Relaxed structures: R-3m Bi2Te3(0001) on R-3m KPrO2(0001)

3 cells of Bi2Te3(0001) on 4 of KPrO2(0001), with [1-100] along [1-210]; the film is strained by −4.1% and −4.1% in the plane and +4.7% along its normal. The learned potential PET-MAD placed the film on the substrate, for up to three pairs of terminations. DFT then relaxed up to 6 Å on each side of the interface, with the rest of the substrate held and the rest of the film rigid, and the same atoms of each slab alone.

The interface (18 Bi, 12 K, 24 O, 12 Pr and 27 Te atoms), relaxed in r2SCAN+rVV10:
93
Lattice="-7.2941 0 0 3.6471 -6.3169 0 0 0 64.8" pbc="T T F"
K -1.997 -3.26 6.895
K -3.82 -0.102 6.895
O -0.112 -4.274 8.475
O -1.935 -1.116 8.475
O -3.592 -4.178 8.67
O -5.415 -1.019 8.67
Pr 1.824 -5.26 9.628
Pr 0 -2.102 9.628
Pr -1.839 -5.269 9.886
Pr -3.662 -2.111 9.886
O 0.04 -6.291 11.043
O 1.761 -3.195 10.957
O -1.783 -3.133 11.043
O -0.063 -0.036 10.957
K -3.647 -4.211 12.868
K 0 -4.211 12.868
K -5.471 -1.053 12.868
K -1.823 -1.053 12.868
O -1.823 -5.264 14.757
O 1.824 -5.264 14.757
O -3.647 -2.106 14.757
O 0 -2.106 14.757
Pr -1.823 -3.158 15.972
Pr 1.824 -3.158 15.972
Pr -3.647 0 15.972
Pr 0 0 15.972
O -3.647 -4.211 17.186
O 0 -4.211 17.186
O -5.471 -1.053 17.186
O -1.823 -1.053 17.186
K -1.823 -5.264 19.075
K 1.824 -5.264 19.075
K -3.647 -2.106 19.075
K 0 -2.106 19.075
O -1.868 -3.186 20.898
O -3.695 -0.022 20.898
O -3.581 -6.277 20.995
O -5.406 -3.119 21.002
Pr -1.813 -1.045 22.047
Pr 0.01 -4.203 22.066
Pr -3.654 -4.215 22.308
Pr -5.479 -1.054 22.31
O 1.754 -5.309 23.259
O -0.075 -2.141 23.259
O -1.706 -5.194 23.44
O -3.531 -2.036 23.429
K 0.181 -6.245 25.046
K -1.681 -3.033 25.043
Te -4.363 -2.495 27.956
Te -0.713 -0.389 27.957
Te -0.714 -4.598 28.071
Bi -3.177 -4.593 29.809
Bi 0.514 -2.461 29.809
Bi -3.123 -0.427 29.8
Te 1.708 -4.597 31.901
Te -1.926 -2.505 31.891
Te -5.571 -0.378 31.904
Bi -0.712 -4.596 34.047
Bi -4.359 -2.49 34.047
Bi -0.712 -0.384 34.047
Te -3.146 -4.598 35.855
Te 0.501 -2.493 35.855
Te -3.146 -0.387 35.855
Te 1.721 -4.593 39.014
Te -1.926 -2.487 39.014
Te -5.573 -0.381 39.014
Bi -0.71 -4.592 40.819
Bi -4.357 -2.487 40.819
Bi -0.71 -0.381 40.819
Te -3.143 -4.596 42.945
Te 0.505 -2.49 42.945
Te -3.143 -0.384 42.945
Bi 1.719 -4.596 45.07
Bi -1.928 -2.49 45.07
Bi -5.575 -0.384 45.07
Te -0.714 -4.598 46.878
Te -4.361 -2.493 46.878
Te -0.714 -0.387 46.878
Te -3.142 -4.593 50.037
Te 0.505 -2.487 50.037
Te -3.142 -0.381 50.037
Bi 1.722 -4.592 51.842
Bi -1.925 -2.487 51.842
Bi -5.572 -0.381 51.842
Te -0.707 -4.592 53.964
Te -4.354 -2.487 53.964
Te -0.707 -0.381 53.964
Bi -3.137 -4.592 56.105
Bi 0.51 -2.487 56.105
Bi -3.137 -0.381 56.105
Te 1.725 -4.595 57.904
Te -1.922 -2.489 57.904
Te -5.569 -0.383 57.904

The strained slab of R-3m Bi2Te3(0001) alone (18 Bi and 27 Te atoms), relaxed in r2SCAN+rVV10:
45
Lattice="-7.2941 0 0 3.6471 -6.3169 0 0 0 43.2" pbc="T T F"
Te -0.715 -4.591 6.643
Te -4.365 -2.481 6.644
Te -0.716 -0.376 6.644
Bi -3.146 -4.589 8.439
Bi 0.498 -2.485 8.441
Bi -3.145 -0.379 8.441
Te 1.715 -4.59 10.579
Te -1.931 -2.486 10.581
Te -5.581 -0.378 10.581
Bi -0.716 -4.592 12.699
Bi -4.363 -2.487 12.699
Bi -0.716 -0.381 12.699
Te -3.149 -4.595 14.507
Te 0.498 -2.489 14.507
Te -3.149 -0.384 14.507
Te 1.718 -4.589 17.667
Te -1.929 -2.483 17.667
Te -5.576 -0.378 17.667
Bi -0.713 -4.589 19.472
Bi -4.36 -2.483 19.472
Bi -0.713 -0.378 19.472
Te -3.146 -4.592 21.598
Te 0.501 -2.486 21.598
Te -3.146 -0.381 21.598
Bi 1.716 -4.592 23.722
Bi -1.931 -2.487 23.722
Bi -5.578 -0.381 23.722
Te -0.717 -4.595 25.53
Te -4.364 -2.489 25.53
Te -0.717 -0.384 25.53
Te -3.145 -4.589 28.69
Te 0.502 -2.483 28.69
Te -3.145 -0.378 28.69
Bi 1.719 -4.589 30.495
Bi -1.928 -2.483 30.495
Bi -5.575 -0.378 30.495
Te -0.71 -4.589 32.616
Te -4.357 -2.483 32.616
Te -0.71 -0.378 32.616
Bi -3.14 -4.589 34.758
Bi 0.507 -2.483 34.758
Bi -3.14 -0.377 34.758
Te 1.722 -4.591 36.557
Te -1.925 -2.486 36.557
Te -5.572 -0.38 36.557
